Relaxed point defects in GaAs3In2Mg3Se3 (Pmm2)

Each is one defect in a periodic cell, named by the atoms that it adds and removes. Nearby atoms may have rearranged, and its site needn't be the most stable one. Unless it was free, the lattice is the bulk crystal's, which may come from another functional.

Se in place of one In atom (As12Ga4In7Mg12Se13, charge +3), relaxed in r2SCAN:
48
Lattice="-8.4168 0 5.9491 8.4168 0 5.9491 0 12.6952 0" pbc="T T T"
Ga -0.074 0.06 0.097
Mg -0.053 4.264 0.336
Mg -0.042 8.482 0.372
As 2.109 0.023 1.543
Se 2.105 4.22 1.843
Se -2.163 4.283 1.799
Se 2.105 8.432 1.796
Se -2.148 8.448 1.854
In -2.157 2.005 3.143
In -2.188 10.738 3.221
Se 2.095 1.914 3.273
In 2.103 10.606 3.321
Mg -2.153 6.361 3.378
Mg 2.108 6.385 3.385
As 0.06 2.008 4.715
As 4.138 2.002 4.709
As 4.26 10.548 4.736
As -0.053 10.554 4.74
As -4.192 2.137 4.788
Se -0.012 6.327 4.779
Se 4.228 6.316 4.783
As -4.245 10.641 4.846
Se -4.226 6.372 4.87
Ga -4.124 0.064 6.043
Ga 0.087 12.557 6.064
Ga 4.122 12.551 6.056
Mg -4.152 4.258 6.284
Mg 0.073 4.27 6.261
Mg 4.135 4.26 6.264
Mg -0.002 8.418 6.274
Mg 4.211 8.409 6.272
Mg -4.166 8.482 6.319
As -2.045 0.018 7.402
As 6.252 0.026 7.395
As 2.107 12.679 7.475
Se -2.043 4.27 7.747
Se 2.103 4.288 7.801
Se -2.065 8.435 7.801
Se 2.105 8.433 7.757
In -2.045 1.997 9.099
In 2.106 2.005 9.176
In -2.016 10.718 9.17
In 2.11 10.67 9.2
Mg -2.05 6.351 9.325
Mg 2.107 6.388 9.342
As -0.012 2.137 10.745
Se 0.023 6.376 10.817
As 0.04 10.642 10.79

Se in place of one In atom (As12Ga4In7Mg12Se13, charge +1), loosely relaxed in r2SCAN:
48
Lattice="-8.4168 0 5.9491 8.4168 0 5.9491 0 12.6952 0" pbc="T T T"
Ga -0.049 0.06 0.136
Mg 0.008 4.333 0.297
Mg -0.007 8.486 0.34
Se 2.116 4.556 1.632
As 2.101 12.65 1.583
Se -2.136 4.244 1.762
Se -2.105 8.442 1.836
Se 2.106 8.484 1.811
In -2.107 1.983 3.193
Se 2.096 1.898 3.27
Mg -2.081 6.333 3.314
Mg 2.108 6.404 3.319
In 2.108 10.649 3.32
In -2.138 10.717 3.268
As 0.083 1.945 4.766
As 4.127 1.95 4.755
As -4.177 2.141 4.807
Se 0.011 6.31 4.797
Se 4.201 6.309 4.799
Se -4.164 6.425 4.76
As -0.026 10.526 4.791
As 4.234 10.525 4.799
As -4.236 10.654 4.844
Ga -4.165 0.066 6.092
Ga 0.038 12.559 6.102
Ga 4.163 12.566 6.096
Mg 0.076 4.207 6.24
Mg 4.14 4.204 6.24
Mg -4.2 4.336 6.237
Mg -0.011 8.4 6.297
Mg 4.214 8.397 6.3
Mg -4.199 8.487 6.286
As -2.069 12.677 7.45
As 6.273 12.687 7.444
As 2.104 12.674 7.484
Se -2.063 4.243 7.71
Se 2.107 4.261 7.801
Se -2.106 8.434 7.786
Se 2.101 8.43 7.778
In -2.095 1.98 9.141
In 2.105 1.975 9.221
In -2.069 10.707 9.224
In 2.108 10.701 9.216
Mg -2.123 6.328 9.267
Mg 2.103 6.367 9.331
Se -0.041 6.419 10.717
As -0.029 2.14 10.76
As 0.032 10.648 10.791

Se in place of one In atom (As12Ga4In7Mg12Se13, charge +2, atomic moments summing to 0.6 μB), relaxed in r2SCAN:
48
Lattice="-8.4168 0 5.9491 8.4168 0 5.9491 0 12.6952 0" pbc="T T T"
Ga -0.066 0.059 0.124
Mg -0.037 4.291 0.31
Mg -0.028 8.489 0.357
As 2.108 12.67 1.559
Se 2.108 4.41 1.734
Se -2.156 4.264 1.779
Se -2.126 8.443 1.85
Se 2.106 8.45 1.8
In -2.132 1.991 3.163
In -2.156 10.729 3.248
Se 2.099 1.894 3.267
Mg -2.123 6.347 3.349
In 2.107 10.627 3.321
Mg 2.107 6.408 3.369
As 0.074 1.977 4.73
As 4.133 1.977 4.725
As -4.183 2.135 4.796
Se -0.006 6.322 4.792
Se 4.219 6.316 4.794
Se -4.202 6.397 4.822
As -0.036 10.543 4.77
As 4.248 10.532 4.769
As -4.24 10.648 4.842
Ga -4.14 0.062 6.065
Ga 0.061 12.567 6.082
Ga 4.139 12.562 6.068
Mg 0.077 4.237 6.246
Mg 4.133 4.231 6.247
Mg -4.166 4.291 6.257
Mg -0.005 8.415 6.289
Mg 4.213 8.407 6.291
Mg -4.178 8.49 6.302
As 6.254 0.005 7.42
As -2.055 12.692 7.427
As 2.106 12.675 7.478
Se -2.048 4.257 7.728
Se 2.105 4.272 7.799
Se -2.084 8.436 7.799
Se 2.103 8.433 7.77
In -2.07 1.986 9.117
In 2.106 1.986 9.196
In -2.046 10.718 9.2
In 2.108 10.69 9.208
Mg -2.082 6.34 9.299
Mg 2.105 6.377 9.331
As -0.021 2.131 10.752
Se -0.002 6.396 10.773
As 0.038 10.647 10.793

As in place of one Mg atom (As13Ga4In8Mg11Se12, charge +3), relaxed in r2SCAN:
48
Lattice="-8.4168 0 5.9491 8.4168 0 5.9491 0 12.6952 0" pbc="T T T"
As -0.005 4.118 0.222
Ga 0.001 12.624 0.266
Mg 0.002 8.578 0.398
Se -1.945 4.241 1.697
Se 1.937 4.239 1.697
Se -2.13 8.43 1.776
Se 2.129 8.429 1.782
In -2.105 10.693 3.246
In 2.109 10.695 3.244
In -2.042 1.852 3.28
In 2.049 1.852 3.283
Mg -2.025 6.44 3.353
Mg 2.02 6.436 3.354
As -4.166 2.109 4.778
As 0.001 2.112 4.836
As 4.172 2.116 4.781
Se -4.138 6.361 4.792
Se 4.137 6.366 4.79
As -4.18 10.601 4.81
As 0.002 10.614 4.778
As 4.183 10.611 4.809
Se -0.003 6.367 4.855
Ga -4.169 -0.001 6.049
Ga 4.171 0.01 6.05
Ga -0.003 12.688 6.068
Mg -4.17 4.253 6.192
Mg 4.163 4.26 6.195
Mg -0.004 4.26 6.301
Mg -4.14 8.473 6.298
Mg 0.002 8.507 6.303
Mg 4.14 8.479 6.292
As -6.274 12.674 7.439
As 6.274 12.673 7.439
As -2.091 12.694 7.455
As 2.087 12.693 7.455
Se -2.14 4.297 7.777
Se 2.133 4.291 7.778
Se -2.068 8.436 7.839
Se 2.068 8.423 7.84
In -2.225 2.018 9.132
In 2.224 2.013 9.137
In -2.141 10.733 9.218
In 2.159 10.724 9.205
Mg -2.203 6.347 9.3
Mg 2.2 6.339 9.306
As 0 2.025 10.681
As 0.01 10.672 10.691
Se -0.004 6.223 10.85

As in place of one In atom (As13Ga4In7Mg12Se12, charge +1, atomic moments summing to 0.6 μB), relaxed in r2SCAN:
48
Lattice="-8.4168 0 5.9491 8.4168 0 5.9491 0 12.6952 0" pbc="T T T"
Ga -0.034 0.035 0.132
Mg -0.022 4.252 0.323
Mg -0.013 8.481 0.349
As 2.105 0.003 1.559
Se -2.143 4.259 1.791
Se 2.107 4.327 1.8
Se -2.118 8.431 1.842
Se 2.106 8.44 1.818
In -2.092 1.98 3.204
As 2.101 1.979 3.199
In -2.139 10.731 3.242
In 2.109 10.679 3.295
Mg -2.12 6.34 3.352
Mg 2.106 6.388 3.371
As 0.112 2.016 4.717
As 4.098 2.018 4.708
As -4.183 2.113 4.788
Se -0.007 6.327 4.807
Se 4.219 6.324 4.806
Se -4.207 6.369 4.829
As -4.227 10.631 4.823
As -0.023 10.569 4.774
As 4.238 10.562 4.775
Ga -4.179 0.038 6.076
Ga 0.045 12.624 6.067
Ga 4.156 12.624 6.055
Mg 0.057 4.211 6.244
Mg 4.155 4.207 6.242
Mg -4.183 4.253 6.27
Mg -0.005 8.441 6.283
Mg 4.213 8.434 6.284
Mg -4.193 8.482 6.296
As -2.072 0.003 7.43
As 6.271 0.009 7.425
As 2.106 12.681 7.467
Se -2.062 4.257 7.739
Se 2.106 4.27 7.788
Se -2.092 8.426 7.791
Se 2.103 8.425 7.772
In -2.109 1.977 9.154
In 2.106 1.98 9.198
In -2.062 10.723 9.195
In 2.107 10.703 9.205
Mg -2.085 6.336 9.301
Mg 2.105 6.361 9.324
As -0.021 2.11 10.742
Se 0.001 6.368 10.78
As 0.025 10.63 10.774

Mg in place of one Se atom (As12Ga4In8Mg13Se11, charge +2), relaxed in r2SCAN:
48
Lattice="-8.4168 0 5.9491 8.4168 0 5.9491 0 12.6952 0" pbc="T T T"
Ga -0.001 12.607 0.185
Mg -0.029 8.508 0.395
As 2.116 12.67 1.602
Se 2.1 8.443 1.844
Se -2.18 4.322 1.932
Se -2.117 8.462 1.874
In 2.142 2.401 3.108
In -1.981 1.99 3.245
In 2.12 10.704 3.35
In -2.101 10.764 3.254
Mg -2.149 6.437 3.426
Mg 2.088 6.675 3.621
As -4.192 2.057 4.787
As 0.089 2.162 4.781
As 4.163 2.151 4.804
As -4.197 10.599 4.79
As -0.015 10.632 4.812
As 4.258 10.627 4.804
Se -4.248 6.368 4.907
Se -0.046 6.37 4.878
Se 4.227 6.367 4.874
Ga 4.188 0.032 6.036
Ga 0.049 0.052 6.025
Mg 7.992 4.232 6.095
Ga -4.196 12.615 6.133
Mg -3.909 4.248 6.219
Mg -6.322 2.288 6.288
Mg 0.017 4.243 6.317
Mg 4.172 4.246 6.33
Mg -4.2 8.514 6.328
Mg -0.013 8.519 6.335
Mg 4.216 8.519 6.333
As -2.056 0.04 7.435
As 6.286 0.037 7.45
As 2.118 12.677 7.429
Se 2.095 4.331 7.82
Se 2.101 8.439 7.802
Se -2.109 8.474 7.806
Se -2.033 4.326 7.883
In 2.132 1.997 9.061
In -2.208 1.985 9.179
In 2.118 10.729 9.214
In -2.075 10.771 9.193
Mg 2.09 6.392 9.36
Mg -2.097 6.458 9.356
As 0.009 2.029 10.708
As 0.012 10.589 10.742
Se -0.001 6.385 10.838

Mg in place of one Se atom (As12Ga4In8Mg13Se11, charge +4), relaxed in r2SCAN:
48
Lattice="-8.4168 0 5.9491 8.4168 0 5.9491 0 12.6952 0" pbc="T T T"
Ga -0.087 12.616 0.152
Mg -0.036 8.531 0.39
As -2.136 12.691 1.534
As 2.106 12.677 1.56
Se -2.11 8.511 1.847
Se 2.101 8.486 1.825
Se -2.164 4.344 1.922
In -1.988 2 3.158
In -2.122 10.733 3.289
Mg -2.115 6.513 3.377
In 2.109 10.637 3.384
In 2.105 1.687 3.605
Mg 2.103 6.853 3.719
As -4.2 2.049 4.76
As -4.23 10.606 4.792
As -0.032 10.633 4.818
As 4.249 10.636 4.817
As -0.06 2.163 4.887
As 4.273 2.167 4.887
Se -4.21 6.434 4.859
Se -0.047 6.381 4.874
Se 4.254 6.388 4.875
Mg -3.543 4.29 5.887
Mg 7.747 4.282 5.869
Ga -0.009 0.002 6.09
Ga 4.216 0.003 6.089
Ga -4.124 12.618 6.101
Mg -6.313 2.157 6.172
Mg -4.182 8.531 6.333
Mg -0.016 8.519 6.347
Mg 4.215 8.526 6.349
Mg 0.076 4.319 6.372
Mg 4.139 4.325 6.373
As 2.105 12.676 7.414
As -2.076 12.693 7.481
Se -2.109 8.515 7.791
Se 2.098 8.457 7.794
Se -2.035 4.352 7.877
Se 2.107 4.355 7.871
In 2.109 2.001 9.012
In -2.217 2.003 9.104
In -2.08 10.735 9.235
In 2.107 10.731 9.189
Mg -2.095 6.525 9.329
Mg 2.102 6.443 9.372
As -0.004 2.041 10.702
As 0.026 10.604 10.743
Se -0.001 6.437 10.81

Mg in place of one Se atom (As12Ga4In8Mg13Se11, charge -2, atomic moments summing to 0.7 μB), relaxed in r2SCAN:
48
Lattice="-8.4168 0 5.9491 8.4168 0 5.9491 0 12.6952 0" pbc="T T T"
Ga 0.073 12.677 0.174
Mg -0.003 8.507 0.406
Mg -0.056 3.925 0.485
As 2.085 0.288 1.587
Se -2.185 4.237 1.874
Se 2.115 8.194 1.904
Se -2.116 8.421 1.884
In 2.085 3.033 2.481
In 2.093 10.821 3.066
In -1.97 1.918 3.315
In -2.082 10.781 3.299
Mg -2.076 6.314 3.366
Mg 2.14 5.964 3.509
As 0.252 2.083 4.634
As 3.938 2.081 4.624
As -4.15 2.015 4.745
As -4.223 10.583 4.815
As 0.056 10.627 4.79
As 4.144 10.617 4.778
Se -4.25 6.291 4.863
Se -0.035 6.325 4.901
Se 4.276 6.325 4.93
Ga 0.025 0.065 6.028
Ga 4.18 0.058 6.014
Ga -4.304 12.678 6.132
Mg -0.006 4.084 6.23
Mg 4.217 4.071 6.232
Mg -4.195 8.491 6.338
Mg -0.016 8.505 6.269
Mg 4.227 8.514 6.281
Mg -4.149 3.944 6.446
Mg -6.301 5.849 6.607
As -2.118 0.001 7.426
As 6.315 0.003 7.427
As 2.107 12.694 7.465
Se -2.017 4.245 7.829
Se 2.106 4.232 7.753
Se -2.091 8.41 7.823
Se 2.101 8.425 7.766
In 2.105 1.96 9.232
Mg 2.105 6.316 9.205
In 2.1 10.732 9.214
In -2.131 10.77 9.237
In -2.247 1.917 9.261
Mg -2.122 6.316 9.322
As -0.066 2.007 10.682
Se 0.054 6.294 10.834
As 0.004 10.581 10.762

Mg in place of one Se atom (As12Ga4In8Mg13Se11, charge -4), relaxed in r2SCAN:
48
Lattice="-8.4168 0 5.9491 8.4168 0 5.9491 0 12.6952 0" pbc="T T T"
Ga 0.139 0.059 0.215
Mg 0.049 8.498 0.435
Mg -0.118 3.918 0.459
As -2.032 12.658 1.527
As 2.097 0.613 1.663
Se -2.248 4.221 1.867
Se 2.118 7.864 1.873
Se -2.091 8.423 1.891
In 2.101 3.439 2.205
In 2.086 10.851 2.847
In -1.864 1.9 3.32
Mg -2.056 6.293 3.346
In -2.046 10.775 3.389
Mg 2.114 5.823 3.604
As 3.86 2.004 4.646
As -4.074 2.006 4.678
As 0.347 2.017 4.651
Se -4.219 6.34 4.799
As 0.135 10.64 4.807
As 4.06 10.631 4.798
As -4.24 10.606 4.877
Se -0.07 6.332 4.964
Se 4.29 6.325 4.965
Ga -0.028 0.069 6.073
Ga 4.238 0.057 6.074
Ga -4.352 0.061 6.167
Mg 0.019 4.029 6.206
Mg 4.192 4.019 6.201
Mg -0.032 8.54 6.281
Mg 4.248 8.536 6.278
Mg -4.089 3.903 6.415
Mg -4.246 8.471 6.357
Mg -6.309 5.657 6.5
As -2.172 12.662 7.469
As 2.101 12.674 7.485
Se -1.96 4.228 7.818
Se 2.107 4.234 7.754
Se -2.122 8.422 7.825
Se 2.109 8.428 7.761
Mg 2.099 6.323 9.198
In 2.1 10.736 9.244
In -2.338 1.899 9.269
In 2.103 1.948 9.264
Mg -2.148 6.302 9.292
In -2.172 10.772 9.326
As -0.134 2.011 10.634
Se 0.008 6.363 10.759
As 0.019 10.61 10.818

Mg in place of one Se atom (As12Ga4In8Mg13Se11, charge +3, atomic moments summing to 0.4 μB), relaxed in r2SCAN:
48
Lattice="-8.4168 0 5.9491 8.4168 0 5.9491 0 12.6952 0" pbc="T T T"
Ga -0.046 12.614 0.153
Mg -0.031 8.521 0.388
As -2.131 0.021 1.509
As 2.109 12.617 1.546
Se 2.102 8.471 1.829
Se -2.185 4.329 1.929
Se -2.109 8.492 1.859
In -2.007 1.991 3.208
In 2.115 1.973 3.333
In -2.105 10.755 3.263
Mg -2.128 6.478 3.395
In 2.115 10.673 3.372
Mg 2.095 6.791 3.679
As -4.212 2.049 4.782
As 0.002 2.155 4.835
As 4.222 2.153 4.842
As -4.205 10.602 4.783
As -0.025 10.635 4.814
As 4.253 10.633 4.812
Se -4.227 6.41 4.873
Se -0.048 6.381 4.878
Se 4.24 6.382 4.875
Mg -3.701 4.272 6.025
Mg 7.879 4.261 5.997
Ga 0.02 0.023 6.062
Ga 4.195 0.017 6.063
Ga -4.158 12.616 6.107
Mg -6.315 2.277 6.326
Mg 0.052 4.282 6.34
Mg 4.149 4.285 6.341
Mg -4.188 8.527 6.33
Mg -0.017 8.525 6.343
Mg 4.219 8.525 6.343
As 2.109 12.682 7.424
As -2.071 0.023 7.457
Se 2.101 4.335 7.846
Se -2.11 8.494 7.801
Se 2.1 8.454 7.798
Se -2.026 4.333 7.88
In 2.115 1.995 9.055
In -2.193 1.99 9.154
In 2.113 10.734 9.203
In -2.083 10.756 9.209
Mg -2.097 6.487 9.341
Mg 2.095 6.416 9.361
As 0.015 2.042 10.72
As 0.013 10.595 10.735
Se -0.002 6.412 10.82

Mg in place of one Se atom (As12Ga4In8Mg13Se11, charge +1, atomic moments summing to 0.4 μB), relaxed in r2SCAN:
48
Lattice="-8.4168 0 5.9491 8.4168 0 5.9491 0 12.6952 0" pbc="T T T"
Mg -0.113 4.329 0.219
Ga 0.012 12.647 0.166
Mg 0.016 8.528 0.386
As -2.11 0.016 1.508
As 2.099 0.075 1.605
Se -2.1 8.466 1.837
Se -2.053 4.306 1.883
Se 2.112 8.402 1.889
In -1.974 1.972 3.25
In 2.064 2.593 3.251
In -2.107 10.751 3.261
In 2.109 10.756 3.336
Mg -2.073 6.417 3.368
Mg 2.111 6.404 3.499
As -4.18 2.072 4.758
As 4.151 2.114 4.844
Se -4.184 6.47 4.805
As -4.213 10.622 4.798
As -0.02 10.614 4.813
As 4.229 10.614 4.822
As 0.023 2.104 4.884
Se -0.007 6.323 4.865
Se 4.224 6.329 4.871
Ga -0.004 0.001 6.094
Ga 4.198 0.018 6.075
Mg -4.08 4.343 6.13
Ga -4.222 12.659 6.122
Mg -6.301 2.42 6.335
Mg 4.247 4.21 6.345
Mg -4.21 8.538 6.332
Mg 0.002 8.481 6.301
Mg 4.204 8.483 6.308
Mg -0.043 4.218 6.358
As 2.104 12.67 7.448
As -2.109 0.005 7.474
Se -2.165 4.307 7.83
Se 2.105 4.306 7.802
Se 2.101 8.431 7.787
Se -2.103 8.454 7.792
In 2.101 1.984 9.105
In -2.234 1.977 9.203
In -2.097 10.737 9.222
In 2.111 10.719 9.203
Mg -2.121 6.409 9.33
Mg 2.107 6.371 9.34
As -0.026 2.07 10.717
As 0.018 10.608 10.746
Se -0.008 6.451 10.772

Mg in place of one Se atom (As12Ga4In8Mg13Se11, charge -1, atomic moments summing to 0.3 μB), relaxed in r2SCAN:
48
Lattice="-8.4168 0 5.9491 8.4168 0 5.9491 0 12.6952 0" pbc="T T T"
Ga 0.02 0.024 0.162
Mg -0.069 8.57 0.338
Mg 0.255 3.959 0.895
As -2.117 0.053 1.532
As 2.097 12.679 1.526
Se -2.148 8.407 1.835
Se 2.104 8.352 1.829
Se -2.155 4.231 1.855
In 2.108 2.351 2.84
Mg 2.161 5.858 3.142
In -2.084 10.755 3.232
Mg -2.083 6.306 3.34
In 2.103 10.782 3.263
In -2.116 1.991 3.386
As 0.126 2.037 4.706
As 4.079 2.019 4.72
Se 0.069 6.244 4.732
Se 4.177 6.257 4.782
Se -4.267 6.371 4.786
As -4.189 10.643 4.772
As 0.002 10.586 4.8
As 4.219 10.58 4.783
As -4.247 2.176 4.927
Ga -4.242 0.016 6.104
Ga 0.016 0.014 6.068
Ga 4.207 12.693 6.076
Mg -0.008 4.119 6.224
Mg 4.225 4.105 6.23
Mg 0.016 8.397 6.185
Mg 4.203 8.417 6.208
Mg -6.332 6.205 6.305
Mg -4.152 8.558 6.273
Mg -4.492 3.996 6.908
As -2.093 0.049 7.457
As 2.108 0.016 7.482
Se 2.106 4.223 7.731
Se 2.102 8.482 7.697
Se -2.051 4.234 7.795
Se -2.065 8.401 7.754
Mg 2.101 6.369 9.093
In -2.111 10.749 9.158
In 2.098 10.746 9.215
In -2.111 1.98 9.316
In 2.11 1.982 9.268
Mg -2.136 6.311 9.274
Se 0.04 6.399 10.72
As -0.027 10.65 10.731
As 0.022 2.153 10.839

Mg in place of one As atom (As11Ga4In8Mg13Se12, charge +1), loosely relaxed in r2SCAN:
48
Lattice="-8.4168 0 5.9491 8.4168 0 5.9491 0 12.6952 0" pbc="T T T"
Mg 0.087 4.23 0.426
Mg -0.152 8.34 0.368
Se 2.222 4.227 1.822
Se -2.09 4.304 1.794
Se 2.022 8.427 1.782
Se -2.222 8.489 1.891
In 2.601 1.533 2.608
In -1.933 2.049 3.264
Mg 2.133 6.293 3.338
In 1.797 10.935 3.299
Mg -2.092 6.353 3.362
In -2.144 10.751 3.356
As 0.384 1.932 4.451
As 4.189 2.081 4.725
As 4.05 10.635 4.723
As -4.063 2.282 4.753
Se 0.028 6.301 4.807
Se -4.185 6.448 4.819
Se 4.218 6.352 4.824
As -0.139 10.543 4.984
As -4.331 10.894 5.03
Ga 4.118 0.016 6.016
Ga 0.034 0.065 6.018
Ga 7.946 12.642 5.977
Mg 0.142 4.052 6.102
Mg 4.146 8.497 6.243
Mg 4.199 4.205 6.261
Mg -4.114 4.362 6.304
Mg -4.211 8.516 6.296
Ga -4.174 0.472 6.371
Mg -0.015 8.347 6.363
Mg -6.475 10.951 6.514
As 2.088 0.048 7.456
As 6.103 0.011 7.539
As -1.986 0.143 7.499
Se -1.939 4.23 7.725
Se 2.111 4.252 7.786
Se -2.14 8.402 7.825
Se 2.103 8.447 7.841
In -2.281 10.758 9.098
In 2.217 1.987 9.234
In 2.086 10.78 9.173
In -2.001 2.048 9.325
Mg -2.097 6.272 9.306
Mg 2.116 6.327 9.336
As -0.097 10.533 10.726
Se -0.005 6.286 10.776
As 0.144 2.037 10.889

Mg in place of one As atom (As11Ga4In8Mg13Se12, charge +3), relaxed in r2SCAN:
48
Lattice="-8.4168 0 5.9491 8.4168 0 5.9491 0 12.6952 0" pbc="T T T"
Mg -0.031 4.224 0.403
Mg -0.076 8.353 0.378
Se -2.146 4.309 1.836
Se 2.104 4.28 1.847
Se -2.174 8.409 1.844
Se 2.099 8.583 1.789
In -2.132 2.061 3.198
In -1.961 10.651 3.22
In 2.1 11.269 3.184
Mg 2.104 6.434 3.333
Mg -2.116 6.348 3.418
In 2.11 2.265 3.524
As -4.225 2.111 4.812
As -0.086 2.063 4.812
As 4.301 2.072 4.818
Se 0.024 6.359 4.801
Se 4.187 6.362 4.797
As -4.206 10.568 4.793
As 0.095 10.607 4.784
As 4.107 10.604 4.778
Se -4.211 6.299 4.863
Ga -3.714 0.022 5.823
Ga 7.921 0.015 5.827
Ga 0.03 12.656 6.064
Ga 4.171 12.656 6.056
Mg 0.031 4.262 6.278
Mg 4.177 4.271 6.281
Mg -4.14 8.354 6.331
Mg 0.058 8.45 6.271
Mg 4.149 8.451 6.269
Mg -4.178 4.224 6.351
Mg -6.316 10.854 6.374
As 2.105 0.036 7.421
As -1.984 12.679 7.516
As 6.179 12.687 7.516
Se 2.104 4.248 7.804
Se -2.062 4.295 7.784
Se -2.038 8.399 7.791
Se 2.104 8.392 7.827
In 2.107 10.72 9.059
In 2.106 1.963 9.182
In -2.07 2.051 9.153
In -2.251 10.642 9.166
Mg -2.091 6.338 9.364
Mg 2.105 6.307 9.367
As -0.005 10.566 10.733
As 0.024 2.108 10.768
Se 0.004 6.296 10.811

Mg in place of one As atom (As11Ga4In8Mg13Se12, charge +5), relaxed in r2SCAN:
48
Lattice="-8.4168 0 5.9491 8.4168 0 5.9491 0 12.6952 0" pbc="T T T"
Mg -0.182 8.365 0.323
Mg -0.047 4.25 0.378
Se 2.106 4.313 1.782
Se -2.131 4.353 1.825
Se 2.103 8.602 1.759
Se -2.141 8.37 1.914
In -1.997 10.687 3.063
In -2.126 2.128 3.173
Mg 2.107 6.343 3.334
Mg -2.102 6.308 3.484
In 2.105 2.488 3.61
In 2.104 10.263 3.889
As -0.098 2.128 4.799
As 4.305 2.126 4.801
As -4.23 2.151 4.766
Se 0.054 6.37 4.806
Se 4.159 6.369 4.808
As -4.187 10.607 4.759
Se -4.231 6.317 4.851
As -0.172 10.605 4.913
As 4.38 10.596 4.915
Ga -3.655 0.081 5.717
Ga 7.863 0.08 5.721
Ga 0.061 0.061 6.049
Ga 4.141 0.056 6.047
Mg -6.311 10.626 6.174
Mg -4.158 4.246 6.326
Mg 0.024 4.292 6.314
Mg 4.185 4.29 6.313
Mg -4.032 8.362 6.265
Mg -0.018 8.379 6.35
Mg 4.219 8.374 6.356
As 2.103 0.056 7.395
As -1.986 0.064 7.468
As 6.183 0.074 7.468
Se -2.076 4.345 7.777
Se 2.105 4.265 7.796
Se 2.099 8.412 7.793
Se -2.076 8.364 7.857
In -2.213 10.676 9.014
In 2.106 10.728 9
In 2.105 1.996 9.144
In -2.081 2.119 9.125
Mg 2.104 6.321 9.341
Mg -2.104 6.305 9.43
As 0.025 2.154 10.72
As -0.019 10.608 10.709
Se 0.022 6.321 10.802

Mg in place of one As atom (As11Ga4In8Mg13Se12, charge -1), relaxed in r2SCAN:
48
Lattice="-8.4168 0 5.9491 8.4168 0 5.9491 0 12.6952 0" pbc="T T T"
Mg 0.024 4.348 0.34
Ga -0.047 0.397 0.435
Mg -0.015 8.524 0.371
Se 2.109 4.13 1.793
Se -2.15 4.273 1.752
Se 2.097 8.261 1.84
Se -2.11 8.451 1.905
In 2.112 1.226 2.316
In -2.04 2.02 3.298
Mg 2.106 6.167 3.342
Mg -2.095 6.307 3.342
In 2.108 10.73 3.309
In -2.073 10.8 3.316
As 0.278 1.916 4.503
As 3.926 1.932 4.524
As -4.158 2.253 4.771
Se 0.003 6.262 4.829
Se 4.211 6.264 4.826
Se -4.202 6.443 4.796
As -0.015 10.518 4.892
As 4.22 10.524 4.895
As -4.247 10.819 4.973
Ga 4.148 0.003 6.03
Ga 0.055 12.692 6.023
Mg 0.057 4.016 6.135
Mg 4.162 4.027 6.147
Mg -4.228 4.347 6.286
Mg -0.023 8.377 6.33
Mg 4.23 8.378 6.326
Mg -4.206 8.523 6.318
Ga -4.145 0.402 6.381
Mg -6.321 11.385 6.614
As 2.1 0.027 7.474
As -1.961 0.084 7.497
As 6.17 0.07 7.487
Se -2.052 4.273 7.69
Se 2.104 4.253 7.734
Se 2.103 8.446 7.823
Se -2.11 8.453 7.844
In 2.1 2.006 9.245
In 2.102 10.774 9.236
In -2.174 2.038 9.263
Mg -2.112 6.309 9.28
Mg 2.101 6.329 9.295
In -2.132 10.8 9.267
As -0.052 2.254 10.725
Se -0.013 6.446 10.746
As 0.033 10.811 10.912

Mg in place of one As atom (As11Ga4In8Mg13Se12, charge -3), relaxed in r2SCAN:
48
Lattice="-8.4168 0 5.9491 8.4168 0 5.9491 0 12.6952 0" pbc="T T T"
Mg -0.035 8.464 0.216
Mg 0.062 4.261 0.334
Ga 0.232 0.269 0.433
As -2.071 0.049 1.543
Se 2.095 8.457 1.708
Se -2.082 4.259 1.786
Se 2.117 4.327 1.821
Se -2.049 8.373 1.817
In 2.093 1.277 2.535
Mg -2.053 6.297 3.318
Mg 2.108 6.377 3.285
In -2.05 10.737 3.258
In -2.02 1.958 3.365
In 2.104 11.127 3.443
As 0.189 2.05 4.718
As 4.012 2.057 4.709
Se -4.189 6.339 4.737
As -4.184 2.157 4.784
Se 0.02 6.341 4.823
Se 4.19 6.341 4.828
As -4.193 10.673 4.789
As -0.042 10.606 4.937
As 4.245 10.609 4.936
Ga -0.054 0.077 6.144
Ga 4.258 0.086 6.138
Mg -0.009 4.122 6.229
Mg 4.224 4.12 6.23
Mg -4.183 8.454 6.172
Mg -4.256 4.257 6.278
Mg -0.044 8.452 6.313
Mg 4.244 8.454 6.31
Ga -4.438 0.231 6.367
Mg -6.322 11.055 6.597
As 2.104 0.025 7.474
As -2.145 0.06 7.493
Se -2.118 4.274 7.734
Se 2.108 4.273 7.739
Se -2.167 8.382 7.774
Se 2.1 8.399 7.763
In 2.107 1.982 9.24
In 2.102 10.733 9.181
In -2.155 10.752 9.213
In -2.193 1.975 9.308
Mg -2.153 6.305 9.274
Mg 2.105 6.319 9.261
As -0.027 2.167 10.727
Se -0.015 6.345 10.69
As -0.011 10.692 10.75

Mg in place of one As atom (As11Ga4In8Mg13Se12, charge +2, atomic moments summing to 0.5 μB), relaxed in r2SCAN:
48
Lattice="-8.4168 0 5.9491 8.4168 0 5.9491 0 12.6952 0" pbc="T T T"
Mg 0.02 4.161 0.412
Mg -0.1 8.274 0.389
As -2.215 12.687 1.581
Se -2.104 4.307 1.848
Se -2.224 8.431 1.824
Se 2.075 8.47 1.779
Se 2.126 4.172 1.882
In 2.033 11.675 3.093
In -2.047 2.056 3.246
In -1.985 10.66 3.242
Mg 2.1 6.331 3.321
In 2.152 1.939 3.396
Mg -2.113 6.36 3.401
As 0.131 10.699 4.728
As 4.012 10.702 4.677
As -4.195 2.106 4.795
Se 0.017 6.397 4.804
Se 4.185 6.407 4.803
As -4.232 10.559 4.818
As -0.018 2.156 4.855
As 4.283 2.169 4.887
Se -4.203 6.268 4.855
Ga -3.721 0.021 5.831
Ga 8.017 12.617 5.906
Ga 4.203 0.021 6.037
Ga 0.013 0.038 6.06
Mg 0.074 8.529 6.22
Mg 4.108 8.555 6.197
Mg 0.028 4.31 6.311
Mg 4.197 4.331 6.323
Mg -4.159 8.307 6.345
Mg -4.181 4.193 6.37
Mg -6.378 10.682 6.387
As 2.114 0.04 7.417
As -1.994 0.01 7.532
Se -2.065 4.274 7.817
Se 2.109 4.264 7.831
Se -2.026 8.403 7.761
Se 2.1 8.41 7.812
In 2.086 10.736 9.07
In -2.091 2.036 9.248
In 2.122 1.953 9.188
In -2.279 10.648 9.152
Mg -2.103 6.339 9.349
Mg 2.103 6.327 9.37
As -0.046 10.486 10.703
As 0.058 2.028 10.8
Se -0.009 6.237 10.799
